ScMo2Al3In (Fmm2)

ScMo2Al3In was built from ScMo2Al4 (I4/mmm; itself a constructed crystal) by replacing 25% of the Al by In in an ordered pattern.

How was it computed?
r2SCAN: meta-GGA DFT, gave the structure
HSE06: hybrid DFT, relaxed for itself
PBEsol: plane-wave DFT, relaxed for itself
MACE-MPA-0: machine-learned potential, relaxed for itself

Computing times, on virtual CPUs of a shared AMD EPYC server
Method | k-points | One run
r2SCAN | 9×9×9 | 74 s on 1 CPU
PBEsol | 9×9×9 | 59 s on 1 CPU
HSE06 | 7×7×7 | 57 s on 4 CPUs
MACE-MPA-0 | n/a | under 1 s on 1 CPU
PBEsol+DMFT (w2dynamics) | 8×8×8 | not given
One run is the wall time to compute the 7-atom cell from scratch, at fixed geometry with those k-points, plus any analysis of its bands, orbitals and charges, which differs between methods. DMFT's k-points and times are for primitive cells, which can have fewer atoms, and one run covers its bands and all the iterations of its loop.

HSE06 tends to make a metal's bands too wide and its moments too large, so a GGA is often nearer to measurement. The density of states is a broadened average over interpolated bands, and can be 20% or more from the value at the Fermi level itself.

Where are the atoms?
{"space_group": "Fmm2 (No. 42)", "abc_angstrom": [5.364, 9.659, 9.369], "angles": [90, 90, 90], "sites": [["In", "4a", 0, 0, 0.3132], ["Al", "4a", 0, 0, 0.687], ["Al", "8c", 0, 0.2926, 0.002], ["Sc", "4a", 0, 0, 0.0004], ["Mo", "8b", 0.25, 0.25, 0.2477]]}

What does the calculation predict?
Property | r2SCAN | HSE06 | PBEsol | MACE-MPA-0
Formation energy (eV/atom) | −0.288 | −0.285 | −0.246 | −0.228
Volume per atom (Å³) | 17.34 | 17.21 | 17.08 | 17.62
Bulk modulus (GPa) | 139 | 142 | 138 | 123
Density of states within 0.4 eV of E_F (states/eV per atom) | 0.46 | 0.36 | 0.51 | n/a
Shear modulus (GPa) | 84 | 87 | 82 | 60
Debye temperature from elasticity (K) | 481 | 488 | 474 | 410

It has no band gap in r2SCAN. It has none in HSE06 either. Dynamical mean-field theory (PBEsol+DMFT in w2dynamics; U = 3.2 eV and J = 0.53 eV on Mo d) describes the paramagnet at 600 K. Such results depend on U and J. The paramagnet is a Fermi liquid. It has a mass enhancement of 1.1 and no large unscreened d moment.

What is known of its stability?
At 0 K, PBEsol finds no imaginary vibration at the zone centre. Its r2SCAN energy of mixing from ScMo2Al4 and ScMo2In4 in the I4/mmm structure is +20 meV/atom.